Relaxed structures: P-3m1 MgBr2(0001) on P4mm BaTiO3(100)

6 cells of MgBr2(0001) on 5 of BaTiO3(100), with [11-20] along [010]; the film is strained by +4.0% and +1.6% in the plane and −1.9% along its normal. The learned potential PET-MAD placed the film on the substrate, for up to three pairs of terminations. DFT then relaxed up to 6 Å on each side of the interface, with the rest of the substrate held and the rest of the film rigid, and the same atoms of each slab alone.

The interface (25 Ba, 36 Br, 18 Mg, 75 O and 25 Ti atoms), relaxed in r2SCAN+rVV10:
179
Lattice="3.9762 0 0 0 20.1895 0 0 0 50.4" pbc="T T F"
O 0.096 1.929 6.992
O 2.035 3.887 7.014
O 0.096 5.967 6.992
O 2.035 7.925 7.014
O 0.096 10.005 6.992
O 2.035 11.963 7.014
O 0.096 14.043 6.992
O 2.035 16.001 7.014
O 0.096 18.081 6.992
O 2.035 20.039 7.014
Ti 1.912 2.096 7.125
Ti 1.912 6.134 7.125
Ti 1.912 10.172 7.125
Ti 1.912 14.21 7.125
Ti 1.912 18.248 7.125
Ba 3.957 0.009 8.925
Ba 3.957 4.047 8.925
Ba 3.957 8.085 8.925
Ba 3.957 12.122 8.925
Ba 3.957 16.16 8.925
O 2.011 1.966 9.005
O 2.011 6.004 9.005
O 2.011 10.042 9.005
O 2.011 14.08 9.005
O 2.011 18.118 9.005
O 0.048 1.962 10.992
Ti 1.919 2.101 11.01
O 2.007 3.935 10.995
O 0.048 6 10.992
Ti 1.919 6.139 11.01
O 2.007 7.973 10.995
O 0.048 10.038 10.992
Ti 1.919 10.177 11.01
O 2.007 12.011 10.995
O 0.048 14.076 10.992
Ti 1.919 14.215 11.01
O 2.007 16.049 10.995
O 0.048 18.114 10.992
Ti 1.919 18.253 11.01
O 2.007 20.087 10.995
Ba 0 0.013 12.978
O 1.988 1.974 12.978
Ba 0 4.051 12.978
O 1.988 6.012 12.978
Ba 0 8.088 12.978
O 1.988 10.05 12.978
Ba 0 12.126 12.978
O 1.988 14.088 12.978
Ba 0 16.164 12.978
O 1.988 18.126 12.978
O 0 1.974 14.966
Ti 1.988 2.087 14.966
O 1.988 3.953 14.966
O 0 6.012 14.966
Ti 1.988 6.125 14.966
O 1.988 7.991 14.966
O 0 10.05 14.966
Ti 1.988 10.163 14.966
O 1.988 12.029 14.966
O 0 14.088 14.966
Ti 1.988 14.201 14.966
O 1.988 16.067 14.966
O 0 18.126 14.966
Ti 1.988 18.239 14.966
O 1.988 20.105 14.966
Ba 0 0.013 16.954
O 1.988 1.974 16.954
Ba 0 4.051 16.954
O 1.988 6.012 16.954
Ba 0 8.088 16.954
O 1.988 10.05 16.954
Ba 0 12.126 16.954
O 1.988 14.088 16.954
Ba 0 16.164 16.954
O 1.988 18.126 16.954
O 0 1.974 18.942
Ti 1.988 2.087 18.942
O 1.988 3.953 18.942
O 0 6.012 18.942
Ti 1.988 6.125 18.942
O 1.988 7.991 18.942
O 0 10.05 18.942
Ti 1.988 10.163 18.942
O 1.988 12.029 18.942
O 0 14.088 18.942
Ti 1.988 14.201 18.942
O 1.988 16.067 18.942
O 0 18.126 18.942
Ti 1.988 18.239 18.942
O 1.988 20.105 18.942
Ba 0.001 0.008 20.905
O 1.988 1.971 20.917
Ba 3.975 4.05 20.902
O 1.991 6.014 20.919
Ba 3.973 8.085 20.904
O 1.991 10.048 20.918
Ba 3.973 12.123 20.902
O 1.99 14.091 20.917
Ba 3.975 16.165 20.904
O 1.986 18.127 20.922
O 0.001 1.98 22.938
O 1.99 3.972 22.939
O 0.011 6.027 22.942
O 1.992 8.013 22.95
O 0.01 10.057 22.942
O 1.99 12.047 22.937
O 0.006 14.108 22.935
Ti 1.987 2.067 22.957
Ti 1.97 6.112 22.964
Ti 1.968 10.142 22.961
Ti 1.974 14.189 22.957
O 1.988 16.091 22.952
O 3.971 18.137 22.952
Ti 1.996 18.22 22.969
O 1.987 20.122 22.953
Ba 0.002 0.016 24.818
Ba 3.973 4.049 24.79
Ba 3.967 8.092 24.822
Ba 3.967 12.13 24.785
O 1.991 14.081 24.849
Ba 3.973 16.167 24.82
O 1.989 1.976 24.851
O 1.996 6.011 24.86
O 1.995 10.049 24.859
O 1.985 18.122 24.868
Br 2.04 1.376 28.219
Br 2.037 8.107 28.219
Br 0.052 11.471 28.247
Br 2.039 14.853 28.185
Br 0.049 18.216 28.18
Br 0.052 4.746 28.265
Mg 2.039 17.091 29.641
Mg 0.05 0.255 29.687
Mg 2.04 3.601 29.71
Mg 0.05 6.992 29.709
Mg 2.039 10.351 29.689
Mg 0.05 13.75 29.677
Br 2.038 12.613 31.136
Br 0.051 15.983 31.127
Br 2.037 19.314 31.138
Br 0.052 2.492 31.169
Br 2.039 5.867 31.165
Br 0.051 9.236 31.157
Br 2.041 1.407 34.385
Br 0.053 4.772 34.385
Br 2.041 8.137 34.385
Br 0.053 11.502 34.385
Br 2.041 14.867 34.385
Br 0.053 18.232 34.385
Mg 0.055 0.286 35.844
Mg 2.043 3.65 35.844
Mg 0.055 7.015 35.844
Mg 2.043 10.38 35.844
Mg 0.055 13.745 35.844
Mg 2.043 17.11 35.844
Br 0.055 2.527 37.302
Br 2.043 5.892 37.302
Br 0.055 9.257 37.302
Br 2.043 12.622 37.302
Br 0.055 15.986 37.302
Br 2.043 19.351 37.302
Br 2.035 1.421 40.551
Br 0.047 4.785 40.551
Br 2.035 8.15 40.551
Br 0.047 11.515 40.551
Br 2.035 14.88 40.551
Br 0.047 18.245 40.551
Mg 0.045 0.301 42.009
Mg 2.033 3.666 42.009
Mg 0.045 7.031 42.009
Mg 2.033 10.395 42.009
Mg 0.045 13.76 42.009
Mg 2.033 17.125 42.009
Br 0.049 2.544 43.477
Br 2.037 5.909 43.477
Br 0.049 9.274 43.477
Br 2.037 12.639 43.477
Br 0.049 16.004 43.477
Br 2.037 19.369 43.477

The strained slab of P-3m1 MgBr2(0001) alone (36 Br and 18 Mg atoms), relaxed in r2SCAN+rVV10:
54
Lattice="3.9762 0 0 0 20.1895 0 0 0 28.8" pbc="T T F"
Br 2.043 1.373 6.775
Br 0.056 4.738 6.776
Br 2.044 8.102 6.776
Br 0.054 11.469 6.776
Br 2.045 14.832 6.776
Br 0.056 18.198 6.776
Mg 0.053 0.253 8.243
Mg 2.042 3.618 8.243
Mg 0.054 6.983 8.243
Mg 2.041 10.348 8.242
Mg 0.055 13.713 8.243
Mg 2.042 17.077 8.243
Br 0.056 2.496 9.702
Br 2.045 5.861 9.701
Br 0.055 9.225 9.702
Br 2.046 12.591 9.701
Br 0.057 15.956 9.702
Br 2.043 19.32 9.701
Br 2.047 1.4 12.932
Br 0.059 4.765 12.932
Br 2.047 8.13 12.932
Br 0.059 11.495 12.932
Br 2.047 14.86 12.932
Br 0.059 18.224 12.932
Mg 0.06 0.278 14.391
Mg 2.048 3.643 14.391
Mg 0.06 7.008 14.391
Mg 2.048 10.373 14.391
Mg 0.06 13.738 14.391
Mg 2.048 17.103 14.391
Br 0.061 2.519 15.85
Br 2.049 5.884 15.85
Br 0.061 9.249 15.85
Br 2.049 12.614 15.85
Br 0.061 15.979 15.85
Br 2.049 19.344 15.85
Br 2.041 1.413 19.098
Br 0.053 4.778 19.098
Br 2.041 8.143 19.098
Br 0.053 11.508 19.098
Br 2.041 14.873 19.098
Br 0.053 18.238 19.098
Mg 0.051 0.293 20.557
Mg 2.039 3.658 20.557
Mg 0.051 7.023 20.557
Mg 2.039 10.388 20.557
Mg 0.051 13.753 20.557
Mg 2.039 17.118 20.557
Br 0.054 2.537 22.025
Br 2.042 5.902 22.025
Br 0.054 9.267 22.025
Br 2.042 12.632 22.025
Br 0.054 15.996 22.025
Br 2.042 19.361 22.025

The interface (25 Ba, 36 Br, 18 Mg, 75 O and 25 Ti atoms), relaxed in r2SCAN+rVV10:
179
Lattice="3.9762 0 0 0 20.1895 0 0 0 50.4" pbc="T T F"
O 1.981 1.968 7.13
O 1.981 6.006 7.13
O 1.981 10.044 7.13
O 1.981 14.082 7.13
O 1.981 18.119 7.13
Ba 0.01 0.02 7.176
Ba 0.01 4.058 7.176
Ba 0.01 8.096 7.176
Ba 0.01 12.134 7.176
Ba 0.01 16.172 7.176
O 3.968 1.98 9.041
Ti 2.004 2.074 9.023
O 1.986 3.969 9.033
O 3.968 6.018 9.041
Ti 2.004 6.112 9.023
O 1.986 8.007 9.033
O 3.968 10.056 9.041
Ti 2.004 10.15 9.023
O 1.986 12.045 9.033
O 3.968 14.093 9.041
Ti 2.004 14.188 9.023
O 1.986 16.083 9.033
O 3.968 18.131 9.041
Ti 2.004 18.226 9.023
O 1.986 20.12 9.033
Ba 0.004 0.014 11.081
O 1.986 1.972 11.07
Ba 0.004 4.052 11.081
O 1.986 6.01 11.07
Ba 0.004 8.089 11.081
O 1.986 10.048 11.07
Ba 0.004 12.127 11.081
O 1.986 14.086 11.07
Ba 0.004 16.165 11.081
O 1.986 18.124 11.07
O 0 1.974 13.041
Ti 1.988 2.087 13.041
O 1.988 3.953 13.041
O 0 6.012 13.041
Ti 1.988 6.125 13.041
O 1.988 7.991 13.041
O 0 10.05 13.041
Ti 1.988 10.163 13.041
O 1.988 12.029 13.041
O 0 14.088 13.041
Ti 1.988 14.201 13.041
O 1.988 16.067 13.041
O 0 18.126 13.041
Ti 1.988 18.239 13.041
O 1.988 20.105 13.041
Ba 0 0.013 15.029
O 1.988 1.974 15.029
Ba 0 4.051 15.029
O 1.988 6.012 15.029
Ba 0 8.088 15.029
O 1.988 10.05 15.029
Ba 0 12.126 15.029
O 1.988 14.088 15.029
Ba 0 16.164 15.029
O 1.988 18.126 15.029
O 0 1.974 17.017
Ti 1.988 2.087 17.017
O 1.988 3.953 17.017
O 0 6.012 17.017
Ti 1.988 6.125 17.017
O 1.988 7.991 17.017
O 0 10.05 17.017
Ti 1.988 10.163 17.017
O 1.988 12.029 17.017
O 0 14.088 17.017
Ti 1.988 14.201 17.017
O 1.988 16.067 17.017
O 0 18.126 17.017
Ti 1.988 18.239 17.017
O 1.988 20.105 17.017
Ba 0 0.013 19.005
O 1.988 1.974 19.005
Ba 0 4.051 19.005
O 1.988 6.012 19.005
Ba 0 8.088 19.005
O 1.988 10.05 19.005
Ba 0 12.126 19.005
O 1.988 14.088 19.005
Ba 0 16.164 19.005
O 1.988 18.126 19.005
O 0.036 1.964 20.991
Ti 1.921 2.098 20.975
O 1.986 3.934 20.987
O 3.939 6.008 20.983
Ti 2.054 6.144 20.973
O 1.993 7.983 20.987
O 0.041 10.046 20.992
Ti 1.925 10.176 20.977
O 1.989 12.016 20.989
O 3.943 14.08 20.987
Ti 2.051 14.211 20.969
O 1.991 16.05 20.989
O 0.038 18.122 20.988
Ti 1.921 18.256 20.972
O 2 20.092 20.988
O 2.008 1.967 22.992
Ba 3.962 4.04 23.047
O 1.959 6.001 22.964
O 2.022 10.044 22.991
O 1.987 14.069 22.981
O 2.006 18.123 22.98
Ba 3.955 0.013 23.069
Ba 0.018 8.086 23.064
Ba 3.965 12.114 23.065
Ba 3.965 16.158 23.053
Ti 2.067 6.124 24.841
Ti 1.907 14.211 24.849
Ti 1.905 2.109 24.874
O 3.891 5.963 24.92
Ti 1.925 10.172 24.875
O 2.019 16.004 24.933
Ti 1.91 18.245 24.851
O 0.088 1.931 24.986
O 1.985 3.906 24.959
O 1.989 7.916 24.959
O 0.104 10.01 24.982
O 2.043 11.965 24.977
O 0.075 14.051 24.977
O 0.079 18.072 24.975
O 2.031 20.036 24.969
Br 0.863 5.914 27.93
Br 2.688 9.355 27.925
Br 2.694 2.487 27.982
Br 0.745 12.694 28.048
Br 2.755 16.009 28.116
Br 0.741 19.329 28.084
Mg 2.765 4.784 29.401
Mg 0.774 8.187 29.372
Mg 0.739 1.384 29.478
Mg 2.718 11.562 29.469
Mg 0.755 14.893 29.563
Mg 2.735 18.237 29.57
Br 2.791 7.054 30.83
Br 0.741 3.686 30.87
Br 0.728 10.376 30.9
Br 2.736 0.331 30.982
Br 2.736 13.745 31.013
Br 0.752 17.131 31.042
Br 2.738 2.59 34.194
Br 0.75 5.955 34.194
Br 2.738 9.32 34.194
Br 0.75 12.685 34.194
Br 2.738 16.05 34.194
Br 0.75 19.415 34.194
Mg 0.752 1.468 35.652
Mg 2.74 4.833 35.652
Mg 0.752 8.198 35.652
Mg 2.74 11.563 35.652
Mg 0.752 14.928 35.652
Mg 2.74 18.293 35.652
Br 2.74 0.345 37.111
Br 0.752 3.71 37.111
Br 2.74 7.075 37.111
Br 0.752 10.44 37.111
Br 2.74 13.805 37.111
Br 0.752 17.169 37.111
Br 2.732 2.603 40.359
Br 0.744 5.968 40.359
Br 2.732 9.333 40.359
Br 0.744 12.698 40.359
Br 2.732 16.063 40.359
Br 0.744 19.428 40.359
Mg 0.742 1.484 41.818
Mg 2.73 4.848 41.818
Mg 0.742 8.213 41.818
Mg 2.73 11.578 41.818
Mg 0.742 14.943 41.818
Mg 2.73 18.308 41.818
Br 2.734 0.362 43.286
Br 0.746 3.727 43.286
Br 2.734 7.092 43.286
Br 0.746 10.457 43.286
Br 2.734 13.822 43.286
Br 0.746 17.187 43.286
